Relaxed structures from a DFT study of an O vacancy in amorphous In2O3

They can include metastable forms and reference structures, such as a clean host or a free molecule. Learned potentials proposed many of the starting structures, and made any amorphous part.

A periodic cell (In72O107, charge +2), relaxed in r2SCAN:
179
Lattice="13.4333 0 0 0 13.4333 0 0 0 13.4333" pbc="T T T"
In 13.108 8.055 0.069
In 2.094 10.761 0.126
O 12.012 0.316 0.195
In 9.931 6.694 0.164
In 7.589 1.137 0.324
O 5.586 7.351 0.295
O 6.792 3.043 0.399
In 9.858 10.121 0.362
O 1.126 4.007 0.498
O 4.037 4.665 0.78
In 12.592 4.793 0.867
In 12.666 11.742 0.912
O 3.06 12.399 0.956
O 11.166 8.402 1.087
O 0.517 9.675 1.115
In 7.268 8.326 1.332
O 6.022 13.355 1.273
In 2.783 2.861 1.436
In 8.023 4.371 1.383
O 6.069 10.101 1.381
O 1.126 1.422 1.524
O 3.44 9.621 1.478
In 10.58 1.12 1.617
O 12.048 2.849 1.681
O 8.4 6.533 1.699
In 7.494 11.755 1.743
O 10.888 5.427 1.96
O 0.085 6.55 1.958
In 4.952 6.165 2.082
In 1.921 8.311 2.094
O 8.611 9.878 2.055
O 8.652 0.247 2.152
O 10.977 11.455 2.231
O 9.237 2.958 2.43
O 0.323 12.165 2.65
In 2.096 13.196 2.622
O 3.03 6.667 2.755
In 11.54 7.22 2.783
O 3.59 1.385 2.858
O 6.597 4.914 2.928
In 4.689 10.44 2.999
In 13.376 2.149 3.206
O 1.977 3.59 3.25
O 6.229 7.61 3.191
In 5.313 0.253 3.263
In 1.31 5.566 3.413
O 11.603 0.861 3.471
In 10.768 3.914 3.539
In 10.067 10.012 3.54
O 6.372 11.803 3.55
O 6.458 1.924 3.572
O 3.648 12.211 3.847
In 8.465 1.55 3.921
In 8.086 6.617 3.868
O 9.862 7.913 3.992
O 1.292 8.931 4.011
In 12.215 12.389 4.037
O 12.783 3.946 4.207
O 1.143 0.931 4.469
In 5.834 3.734 4.534
O 12.432 7.07 4.581
In 2.832 2.229 4.664
O 9.549 5.256 4.708
O 11.739 10.506 4.728
O 4.509 9.362 4.771
O 8.731 10.502 5.019
O 9.99 2.582 5.115
O 4.738 5.462 5.061
In 12.94 8.968 5.233
In 5.436 7.504 5.273
O 1.43 5.873 5.386
In 7.262 11.883 5.468
O 8.173 0.323 5.58
In 2.602 8.931 5.585
O 4.622 2.411 5.684
In 10.748 6.712 5.831
O 7.249 3.17 5.948
O 7.377 7.068 5.862
In 3.624 12.278 6.003
O 5.534 12.965 6.04
In 0.211 4.264 6.208
O 12.345 13.07 6.151
O 2.133 3.346 6.3
In 11.016 1.453 6.509
In 8.925 4.08 6.503
In 3.163 5.38 6.47
In 0.668 0.717 6.644
O 2.348 10.812 6.559
In 6.554 1.308 6.681
O 3.729 7.492 6.697
O 11.16 8.572 6.724
O 2.718 0.558 6.765
O 0.775 8.671 6.819
In 9.277 9.726 6.809
O 12.269 5.621 6.94
O 12.877 2.403 6.997
O 9.577 5.861 7.425
O 7.533 11.04 7.401
In 3.446 2.37 7.675
O 10.152 3.061 7.905
O 1.56 5.466 7.947
In 0.316 7.039 8.033
O 10.422 0.255 8.11
In 7.725 6.85 8.08
O 10.337 10.949 8.157
O 5.392 1.989 8.307
O 3.976 4.53 8.344
O 6.077 8.115 8.355
In 1.437 10.147 8.363
In 11.997 12.249 8.361
O 7.695 0.702 8.514
O 8.982 8.499 8.495
In 11.148 4.882 8.57
O 0.196 0.256 8.718
O 7.398 4.809 8.668
In 4.024 7.958 8.765
In 8.779 12.225 8.774
In 11.142 8.794 8.88
O 4.202 10.053 8.949
In 6.273 10.192 8.872
O 12.826 10.266 8.935
O 1.891 8.229 9.155
O 2.087 2.558 9.326
O 12.142 6.936 9.346
In 9.441 1.658 9.418
In 5.663 3.952 9.367
O 12.977 4.152 9.514
In 13.135 2.121 9.607
In 2.199 4.705 9.732
O 1.932 11.483 9.801
O 5.75 12.237 9.792
In 6.17 0.857 10.001
O 7.934 10.659 10.124
O 7.803 6.934 10.491
O 12.184 12.423 10.545
O 10.43 4.938 10.551
In 3.882 11.417 10.566
O 11.228 1.722 10.664
O 3.907 7.022 10.657
O 9.033 13.149 10.68
O 5.05 2.46 10.791
O 8.445 2.858 10.799
In 8.273 4.939 10.754
In 8.559 8.819 10.884
O 10.634 9.194 10.858
In 0.913 12.9 10.856
In 12.503 5.544 11.062
O 1.16 5.965 11.148
In 2.914 1.984 11.225
In 12.382 10.423 11.18
O 6.125 4.942 11.344
In 2.026 8.042 11.273
O 3.17 13.333 11.363
O 0.754 1.501 11.481
In 5.846 7.017 11.511
O 6.247 9.051 11.52
O 3.146 4.115 11.555
O 0.092 8.797 11.631
In 7.141 11.882 11.641
In 10.74 13.283 11.889
In 10.254 3.176 12.005
O 3.107 9.771 11.983
O 6.484 0.444 12.083
O 5.143 11.474 12.378
O 12.236 3.685 12.5
O 0.531 11.72 12.587
In 5.163 3.566 12.655
O 11.254 11.212 12.816
O 11.961 6.382 12.898
O 9.083 4.843 12.958
In 2.332 5.421 12.979
O 8.761 8.41 13.026
In 4.906 9.497 13.139
O 9.612 1.457 13.161
In 4.503 13.342 13.18
O 3.797 1.95 13.261
In 13.318 2.002 13.336
O 8.393 11.658 13.287
O 1.878 7.404 13.408

A periodic cell (In72O107, charge +2), relaxed in HSE06:
179
Lattice="13.4333 0 0 0 13.4333 0 0 0 13.4333" pbc="T T T"
In 13.13 8.042 0.079
In 2.096 10.764 0.141
O 11.994 0.321 0.179
In 9.948 6.691 0.191
In 7.589 1.138 0.294
O 5.607 7.348 0.313
O 6.799 3.041 0.38
In 9.886 10.15 0.436
O 1.123 3.999 0.468
O 4.025 4.663 0.743
In 12.601 4.785 0.865
In 12.654 11.761 0.895
O 3.056 12.41 0.958
O 11.199 8.367 1.107
O 0.553 9.646 1.124
In 7.282 8.325 1.336
O 6.022 13.366 1.258
In 2.77 2.856 1.409
In 8.014 4.367 1.376
O 6.062 10.093 1.412
O 1.114 1.43 1.517
O 3.447 9.646 1.495
In 10.565 1.146 1.589
O 12.046 2.837 1.662
O 8.402 6.514 1.71
In 7.473 11.751 1.743
O 10.912 5.419 1.969
In 4.976 6.149 2.042
O 0.107 6.515 1.977
O 8.651 0.253 2.129
In 1.949 8.327 2.102
O 8.59 9.88 2.089
O 10.969 11.35 2.164
O 9.228 2.966 2.432
O 0.312 12.183 2.631
In 2.093 13.207 2.614
O 3.076 6.69 2.728
O 3.576 1.392 2.845
In 11.565 7.2 2.795
O 6.557 4.878 2.904
In 4.689 10.455 3.017
In 5.303 0.277 3.225
In 13.343 2.118 3.19
O 2 3.608 3.216
O 6.254 7.574 3.187
O 11.593 0.812 3.415
In 1.397 5.58 3.38
In 10.752 3.912 3.537
O 6.458 1.914 3.609
In 10.06 9.996 3.561
O 6.363 11.838 3.555
In 8.461 1.523 3.896
In 8.103 6.63 3.873
O 3.648 12.23 3.856
O 9.868 7.908 3.991
O 1.321 8.904 4.034
In 12.242 12.387 4.047
O 12.744 3.879 4.204
O 1.142 0.949 4.453
In 5.832 3.731 4.55
In 2.811 2.261 4.64
O 12.415 7.084 4.6
O 9.557 5.259 4.707
O 4.507 9.324 4.743
O 11.774 10.496 4.679
O 8.758 10.549 5.041
O 9.968 2.554 5.102
O 4.714 5.439 5.078
In 5.416 7.465 5.234
In 12.957 8.963 5.231
O 1.433 5.833 5.355
In 7.253 11.897 5.477
O 8.136 0.337 5.569
In 2.62 8.946 5.609
O 4.595 2.396 5.659
In 10.751 6.717 5.851
O 7.344 7.043 5.851
O 7.211 3.203 6.006
In 3.614 12.311 6.008
O 5.533 12.932 6.125
O 12.346 13.086 6.128
In 0.191 4.265 6.157
O 2.114 3.342 6.297
In 11.013 1.464 6.514
In 8.934 4.065 6.469
In 3.147 5.381 6.484
In 0.649 0.746 6.642
O 2.397 10.803 6.593
In 6.545 1.308 6.686
O 3.735 7.493 6.706
O 11.156 8.587 6.716
O 2.683 0.554 6.779
O 0.776 8.679 6.826
In 9.287 9.76 6.821
O 12.859 2.416 6.949
O 12.269 5.608 6.943
O 9.568 5.837 7.411
O 7.543 11.055 7.41
In 3.438 2.364 7.656
O 10.139 3.062 7.893
O 1.565 5.493 7.946
In 0.328 7.055 8.045
O 10.419 0.266 8.104
In 7.718 6.861 8.058
O 10.332 10.974 8.169
O 5.376 1.986 8.303
O 3.951 4.502 8.342
O 6.088 8.123 8.397
O 8.983 8.491 8.45
In 1.422 10.161 8.373
In 11.986 12.265 8.382
O 7.692 0.707 8.533
In 11.15 4.863 8.559
O 0.158 0.275 8.704
O 7.356 4.863 8.713
In 4.033 7.979 8.773
In 8.773 12.23 8.793
In 11.127 8.78 8.861
In 6.291 10.198 8.863
O 12.814 10.274 8.929
O 4.239 10.055 8.99
O 1.9 8.259 9.165
O 2.088 2.532 9.321
O 12.154 6.944 9.332
In 9.439 1.659 9.417
In 5.639 3.965 9.369
O 12.978 4.131 9.525
In 13.129 2.106 9.645
In 2.145 4.664 9.71
O 1.941 11.497 9.801
O 5.754 12.236 9.814
In 6.151 0.848 9.991
O 7.926 10.649 10.141
O 10.44 4.951 10.532
O 7.822 6.959 10.542
In 3.886 11.417 10.576
O 12.21 12.409 10.558
O 11.224 1.72 10.662
O 3.931 7.081 10.672
O 9.059 13.146 10.678
O 5.064 2.465 10.788
O 8.481 2.892 10.783
In 8.271 4.961 10.751
O 10.625 9.184 10.821
In 8.56 8.833 10.948
In 0.919 12.88 10.883
In 12.496 5.552 11.052
O 1.153 5.966 11.118
In 2.925 1.979 11.211
In 12.35 10.399 11.168
In 2.032 8.051 11.279
O 6.116 4.956 11.352
O 3.18 13.338 11.364
O 0.758 1.48 11.487
O 3.123 4.103 11.519
In 5.857 7.032 11.522
O 6.288 9.052 11.613
O 0.104 8.823 11.659
In 7.127 11.867 11.654
In 10.755 13.286 11.872
In 10.253 3.191 11.996
O 3.109 9.775 12.012
O 6.495 0.432 12.069
O 5.134 11.479 12.388
O 12.227 3.677 12.502
In 5.165 3.569 12.646
O 0.544 11.738 12.625
O 11.248 11.203 12.797
In 2.322 5.404 12.94
O 11.98 6.373 12.9
O 9.098 4.855 12.965
O 9.603 1.472 13.149
O 8.813 8.427 13.075
O 3.801 1.953 13.246
In 4.909 9.51 13.165
In 4.496 13.344 13.176
In 13.309 2 13.329
O 8.368 11.63 13.3
O 1.877 7.376 13.394

A periodic cell (In72O107, charge +2), relaxed in r2SCAN:
179
Lattice="13.4333 0 0 0 13.4333 0 0 0 13.4333" pbc="T T T"
In 13.106 8.046 0.034
In 2.087 10.747 0.141
O 12.007 0.297 0.173
In 9.93 6.693 0.218
In 7.585 1.137 0.263
O 5.589 7.351 0.339
O 6.766 3.026 0.38
In 9.877 10.148 0.391
O 1.09 3.973 0.467
O 3.981 4.659 0.757
In 12.567 4.763 0.856
In 12.653 11.725 0.867
O 3.083 12.386 0.933
O 11.193 8.381 1.071
O 0.53 9.633 1.105
O 6.021 13.4 1.277
In 2.753 2.851 1.428
In 7.939 4.397 1.394
In 7.274 8.343 1.354
O 6.064 10.117 1.375
O 1.105 1.398 1.492
O 3.45 9.595 1.505
In 10.579 1.039 1.619
O 11.976 2.832 1.688
In 7.5 11.756 1.736
O 8.386 6.525 1.756
O 0.121 6.518 1.947
O 10.91 5.453 1.986
O 10.889 11.393 2
In 4.941 6.2 2.106
In 1.931 8.265 2.078
O 8.599 9.874 2.09
O 8.624 0.265 2.169
O 9.135 3.005 2.469
O 0.352 12.102 2.578
In 2.096 13.187 2.58
O 6.386 4.822 2.824
O 3.032 6.628 2.81
In 11.638 7.242 2.783
O 3.565 1.396 2.917
In 4.72 10.413 3.014
In 13.327 2.161 3.182
O 1.821 3.516 3.215
In 5.295 0.233 3.272
O 6.301 7.671 3.268
In 1.272 5.537 3.424
O 11.585 0.804 3.471
In 10.701 3.94 3.54
In 10.153 10.128 3.511
O 6.399 11.807 3.54
O 3.658 12.185 3.806
In 8.435 1.549 3.909
In 8.198 6.884 3.914
O 6.36 1.855 3.957
O 10.024 8.015 3.957
O 1.313 8.864 4.008
In 12.515 12.507 4.171
O 12.691 3.901 4.276
O 1.005 0.788 4.4
In 5.845 3.869 4.608
O 12.522 7.001 4.598
O 11.918 10.569 4.578
In 2.685 2.195 4.669
O 9.466 5.33 4.714
O 4.584 9.501 4.895
O 8.862 10.622 5.009
O 9.92 2.625 5.133
In 12.93 8.953 5.236
O 1.619 5.553 5.377
O 5.243 5.755 5.393
In 7.33 11.912 5.432
O 8.326 0.327 5.619
In 5.665 7.793 5.587
In 2.623 8.931 5.567
O 4.128 3.284 5.675
In 10.791 6.671 5.835
O 7.771 7.68 5.917
O 5.581 13.04 5.939
In 3.689 12.222 5.96
O 7.128 3.224 6.113
O 12.385 13.115 6.22
In 0.171 4.213 6.276
O 1.653 2.794 6.412
In 3.405 5.376 6.419
In 10.892 1.424 6.535
In 8.877 4.086 6.516
O 2.83 0.561 6.577
O 2.37 10.799 6.557
In 0.689 0.86 6.712
In 6.706 1.259 6.715
O 3.68 7.525 6.709
O 11.128 8.555 6.66
In 9.121 9.534 6.719
O 0.777 8.628 6.808
O 12.256 5.59 6.967
O 12.63 2.4 7.234
O 7.493 10.993 7.345
O 9.577 5.841 7.435
In 3.39 2.391 7.643
O 1.574 5.396 7.871
O 10.001 3.027 7.954
O 10.324 10.872 8.04
O 10.38 0.199 8.141
In 0.351 6.999 8.057
O 6.043 8.091 8.072
O 5.354 1.961 8.19
In 7.773 6.852 8.166
In 1.441 10.115 8.34
In 11.995 12.215 8.302
O 3.942 4.522 8.36
O 7.663 0.628 8.55
In 11.126 4.794 8.572
O 8.979 8.497 8.565
O 0.248 0.217 8.719
O 7.381 4.822 8.695
In 8.81 12.132 8.742
In 4.014 7.905 8.764
In 11.131 8.819 8.815
In 6.255 10.17 8.829
O 12.831 10.255 8.887
O 4.213 9.98 8.982
O 1.888 8.199 9.159
O 2.074 2.517 9.305
In 5.646 3.934 9.337
O 12.139 6.949 9.321
In 9.384 1.597 9.47
O 12.983 4.152 9.549
In 13.053 2.089 9.555
In 2.108 4.653 9.705
O 5.703 12.194 9.743
O 1.932 11.419 9.811
In 6.049 0.804 9.943
O 7.897 10.622 10.096
O 10.409 4.929 10.549
O 7.77 6.93 10.492
O 12.187 12.404 10.49
In 3.874 11.375 10.574
O 11.194 1.696 10.666
O 5.023 2.446 10.736
O 3.929 7.024 10.664
O 9.026 13.077 10.672
O 8.431 2.843 10.847
In 8.253 4.923 10.79
O 10.647 9.178 10.818
In 0.909 12.88 10.811
In 8.582 8.807 10.903
In 12.47 5.585 11.039
O 1.146 5.968 11.126
In 12.388 10.401 11.133
In 2.876 1.965 11.211
In 2.039 8.031 11.274
O 3.188 13.324 11.327
O 0.727 1.477 11.448
O 6.103 4.921 11.354
O 3.11 4.087 11.518
O 6.246 9.016 11.532
In 5.837 6.989 11.569
O 0.103 8.784 11.604
In 7.162 11.887 11.609
In 10.749 13.235 11.864
O 6.461 0.436 12.037
In 10.237 3.162 12.025
O 3.112 9.755 12.006
O 5.165 11.466 12.357
O 12.207 3.66 12.501
In 5.124 3.549 12.645
O 0.541 11.706 12.567
O 11.246 11.2 12.73
O 11.957 6.361 12.9
O 9.058 4.858 12.981
In 2.302 5.387 12.951
O 8.772 8.412 13.048
In 4.915 9.503 13.143
O 9.609 1.425 13.17
In 4.513 13.334 13.155
O 3.777 1.933 13.251
In 13.304 1.98 13.303
O 8.383 11.671 13.28
O 1.881 7.375 13.399

A periodic cell (In72O107, charge +2), relaxed in HSE06:
179
Lattice="13.4333 0 0 0 13.4333 0 0 0 13.4333" pbc="T T T"
In 13.122 8.04 0.051
In 2.083 10.762 0.134
O 11.979 0.31 0.174
In 9.955 6.684 0.229
In 7.578 1.132 0.258
O 5.61 7.336 0.331
O 6.782 3.027 0.354
O 1.099 3.975 0.431
In 9.883 10.15 0.425
O 3.982 4.646 0.729
In 12.588 4.76 0.861
In 12.635 11.751 0.878
O 3.066 12.401 0.948
O 11.217 8.341 1.103
O 0.555 9.624 1.11
In 7.284 8.328 1.333
O 6.01 13.393 1.267
In 2.74 2.84 1.39
In 7.969 4.374 1.374
O 6.056 10.099 1.397
O 1.095 1.402 1.477
O 3.443 9.63 1.489
In 10.555 1.104 1.6
O 11.999 2.828 1.671
O 8.405 6.505 1.746
In 7.477 11.745 1.739
O 10.932 5.423 2.002
O 0.129 6.485 1.98
O 10.913 11.304 2.031
O 8.619 0.266 2.148
In 4.972 6.148 2.059
In 1.949 8.3 2.078
O 8.582 9.868 2.1
O 9.158 2.983 2.469
O 0.323 12.128 2.597
In 2.076 13.201 2.589
O 3.074 6.666 2.733
O 6.424 4.783 2.806
In 11.636 7.201 2.804
O 3.55 1.411 2.898
In 4.688 10.456 2.993
In 5.272 0.248 3.236
In 13.309 2.126 3.167
O 1.826 3.54 3.166
O 6.321 7.597 3.207
O 11.575 0.776 3.421
In 1.395 5.564 3.378
In 10.118 10.071 3.535
O 6.379 11.829 3.545
In 10.7 3.915 3.56
O 3.651 12.212 3.824
In 8.427 1.519 3.902
O 6.364 1.834 3.923
In 8.204 6.795 3.899
O 9.987 7.974 3.978
O 1.335 8.834 4.031
In 12.445 12.481 4.162
O 12.645 3.786 4.316
O 1.042 0.826 4.388
In 2.656 2.252 4.633
In 5.811 3.814 4.573
O 12.486 7.039 4.624
O 11.872 10.554 4.617
O 9.52 5.304 4.726
O 4.538 9.409 4.776
O 8.801 10.562 5.024
O 9.893 2.58 5.137
O 4.945 5.662 5.109
In 12.953 8.964 5.235
O 1.594 5.519 5.346
In 5.551 7.64 5.303
In 7.291 11.902 5.449
O 8.263 0.309 5.603
In 2.637 8.925 5.599
O 4.16 3.144 5.689
In 10.791 6.696 5.866
O 7.523 7.333 5.883
In 3.659 12.263 5.98
O 5.564 13.012 6.016
O 7.121 3.236 6.087
In 0.143 4.204 6.237
O 12.386 13.144 6.197
O 1.653 2.811 6.402
In 3.345 5.362 6.441
In 8.87 4.094 6.501
In 10.911 1.457 6.552
O 2.421 10.775 6.584
O 2.767 0.521 6.684
In 0.675 0.882 6.712
In 6.695 1.265 6.725
O 3.751 7.512 6.713
O 11.156 8.587 6.683
O 0.786 8.638 6.814
In 9.25 9.704 6.797
O 12.27 5.594 6.975
O 12.638 2.413 7.247
O 9.582 5.84 7.428
O 7.532 11.051 7.387
In 3.395 2.357 7.632
O 10.002 3.055 7.941
O 1.595 5.428 7.871
O 10.392 0.234 8.143
In 7.755 6.883 8.102
In 0.373 7.013 8.064
O 10.347 10.948 8.115
O 5.36 1.957 8.207
O 3.943 4.493 8.333
O 6.093 8.126 8.349
In 12.008 12.26 8.342
In 1.438 10.138 8.357
O 9.011 8.504 8.486
O 7.679 0.67 8.566
In 11.136 4.8 8.564
O 0.223 0.238 8.726
O 7.354 4.868 8.698
In 4.042 7.965 8.775
In 11.157 8.793 8.837
In 6.284 10.197 8.848
In 8.805 12.186 8.795
O 12.831 10.274 8.896
O 4.235 10.038 8.988
O 1.908 8.232 9.159
O 2.091 2.516 9.304
In 5.642 3.946 9.331
O 12.178 6.96 9.325
In 9.404 1.631 9.468
In 13.059 2.098 9.573
O 12.99 4.151 9.553
In 2.102 4.638 9.685
O 1.931 11.443 9.823
O 5.732 12.211 9.788
In 6.073 0.817 9.958
O 7.918 10.634 10.13
O 10.43 4.947 10.533
O 7.818 6.953 10.522
O 12.199 12.404 10.522
In 3.875 11.395 10.577
O 11.202 1.712 10.667
O 5.047 2.459 10.736
O 3.944 7.088 10.679
O 9.044 13.117 10.69
O 8.462 2.888 10.823
In 8.264 4.953 10.757
O 10.644 9.18 10.803
In 0.909 12.883 10.838
In 8.586 8.822 10.939
In 12.483 5.58 11.04
O 1.156 5.971 11.095
In 12.366 10.402 11.147
In 2.892 1.971 11.2
O 6.108 4.945 11.339
In 2.039 8.043 11.276
O 3.188 13.335 11.335
O 0.735 1.478 11.452
O 3.11 4.091 11.492
In 5.861 7.02 11.537
O 0.11 8.818 11.637
O 6.3 9.034 11.625
In 7.132 11.867 11.639
In 10.757 13.256 11.865
O 6.469 0.425 12.044
In 10.238 3.186 12.018
O 3.109 9.764 12.018
O 5.138 11.472 12.374
O 12.201 3.66 12.509
In 5.141 3.562 12.627
O 0.537 11.739 12.605
O 11.237 11.201 12.748
In 2.306 5.385 12.92
O 11.984 6.356 12.903
O 9.085 4.863 12.981
O 8.822 8.415 13.073
O 9.594 1.457 13.164
O 3.789 1.942 13.231
In 4.909 9.505 13.158
In 4.496 13.338 13.159
In 13.292 1.982 13.294
O 8.359 11.642 13.296
O 1.865 7.358 13.386

A periodic cell (In72O107, charge +2), relaxed in r2SCAN:
179
Lattice="13.4333 0 0 0 13.4333 0 0 0 13.4333" pbc="T T T"
In 13.107 8.057 0.062
O 12.064 0.278 0.162
In 9.924 6.649 0.231
In 9.81 10.031 0.169
In 2.117 10.774 0.154
In 7.603 1.172 0.255
O 6.742 3.034 0.381
O 5.582 7.368 0.356
O 1.083 3.998 0.457
O 3.968 4.686 0.741
In 12.567 4.776 0.873
In 12.71 11.713 0.911
O 3.095 12.418 0.949
O 11.181 8.444 1.066
O 0.534 9.669 1.116
O 6.033 13.415 1.256
In 2.746 2.886 1.426
In 7.879 4.422 1.414
In 7.28 8.338 1.383
O 6.101 10.113 1.389
O 1.108 1.429 1.5
O 3.471 9.617 1.519
In 10.617 0.694 1.69
O 11.973 2.865 1.707
In 7.508 11.776 1.699
O 8.38 6.534 1.778
O 0.097 6.572 1.946
O 10.899 5.487 1.977
O 8.707 9.939 1.98
In 4.9 6.22 2.106
In 1.937 8.294 2.093
O 8.578 0.275 2.192
O 10.998 11.864 2.269
O 9.035 3.092 2.534
O 0.396 12.119 2.617
In 2.109 13.234 2.605
O 6.304 4.826 2.816
O 3.005 6.646 2.83
In 11.606 7.276 2.787
O 3.579 1.442 2.912
In 4.738 10.437 3.031
In 5.299 0.255 3.247
In 13.334 2.21 3.191
O 1.825 3.578 3.205
O 6.329 7.694 3.294
In 10.708 3.919 3.497
In 1.206 5.582 3.461
In 10.165 10.211 3.451
O 6.414 11.825 3.52
O 11.589 0.921 3.562
O 3.683 12.217 3.815
In 8.423 1.6 3.916
In 8.226 6.914 3.943
O 10.018 8.083 3.937
O 6.338 1.851 4.016
O 1.314 8.86 4.026
In 12.409 12.496 4.102
O 12.704 3.973 4.273
O 1.049 0.858 4.399
O 11.928 10.516 4.518
In 5.843 3.897 4.628
O 12.518 6.995 4.592
In 2.687 2.268 4.657
O 9.498 5.36 4.712
O 4.591 9.514 4.905
O 8.876 10.636 4.979
O 9.933 2.655 5.142
In 12.928 8.939 5.253
O 1.622 5.566 5.401
O 5.273 5.779 5.449
In 7.354 11.937 5.411
O 8.349 0.352 5.615
In 5.676 7.818 5.619
In 2.626 8.948 5.58
O 4.128 3.317 5.693
In 10.81 6.663 5.855
O 7.797 7.712 5.938
In 3.697 12.244 5.972
O 5.605 13.022 5.982
O 7.145 3.244 6.111
O 12.379 13.097 6.19
In 0.171 4.225 6.299
O 1.655 2.807 6.424
In 3.407 5.398 6.439
In 10.899 1.408 6.506
In 8.905 4.088 6.502
O 2.823 0.555 6.626
O 2.381 10.812 6.568
In 0.684 0.853 6.681
In 6.708 1.275 6.703
O 3.673 7.544 6.726
O 11.131 8.55 6.683
In 9.138 9.53 6.694
O 0.772 8.642 6.828
O 12.261 5.602 7.005
O 12.631 2.393 7.223
O 7.519 10.997 7.317
O 9.573 5.842 7.445
In 3.376 2.392 7.654
O 1.563 5.426 7.892
O 10.008 3.03 7.963
O 10.33 10.871 8.034
O 10.386 0.204 8.137
In 0.336 7.023 8.097
O 6.042 8.107 8.056
O 5.354 1.982 8.18
In 7.771 6.848 8.167
In 1.435 10.134 8.346
In 11.998 12.221 8.307
O 3.924 4.531 8.373
O 7.668 0.642 8.549
In 11.11 4.798 8.595
O 8.982 8.501 8.579
O 0.231 0.213 8.715
O 7.382 4.812 8.707
In 8.817 12.142 8.728
In 4.013 7.919 8.779
In 6.236 10.216 8.772
In 11.115 8.852 8.858
O 12.825 10.264 8.923
O 4.209 9.994 8.985
O 1.885 8.224 9.179
O 2.052 2.522 9.314
In 5.634 3.947 9.333
O 12.118 6.984 9.359
In 9.392 1.606 9.472
In 13.053 2.094 9.549
O 12.975 4.16 9.559
In 2.087 4.66 9.713
O 5.685 12.22 9.73
O 1.927 11.43 9.823
In 6.044 0.827 9.929
O 7.866 10.638 10.063
O 7.742 6.91 10.47
O 12.17 12.403 10.521
O 10.396 4.932 10.571
In 3.871 11.389 10.579
O 11.193 1.703 10.68
O 5.004 2.456 10.728
O 3.925 7.043 10.68
O 9.038 13.071 10.669
In 8.247 4.906 10.8
In 8.519 8.799 10.845
In 0.905 12.895 10.822
O 8.441 2.822 10.887
O 10.585 9.269 10.882
In 12.456 5.584 11.061
O 1.131 5.988 11.135
In 2.857 1.976 11.219
In 12.402 10.423 11.179
In 2.031 8.054 11.289
O 3.182 13.333 11.338
O 6.097 4.922 11.361
O 0.713 1.487 11.46
O 3.095 4.1 11.518
O 6.258 9.011 11.542
In 5.83 6.987 11.585
O 0.08 8.78 11.622
In 7.16 11.917 11.575
In 10.753 13.259 11.877
O 6.47 0.459 12.027
O 3.124 9.769 12.019
In 10.228 3.138 12.081
O 5.177 11.48 12.359
O 12.193 3.68 12.509
In 5.106 3.558 12.64
O 0.553 11.692 12.561
In 2.293 5.411 12.947
O 11.945 6.38 12.916
O 11.28 11.189 12.856
O 9.03 4.835 12.998
O 8.716 8.315 13.009
In 4.935 9.518 13.15
In 4.517 13.356 13.149
O 9.651 1.361 13.233
O 8.392 11.645 13.231
O 3.767 1.95 13.251
In 13.286 2.005 13.325
O 1.882 7.403 13.412
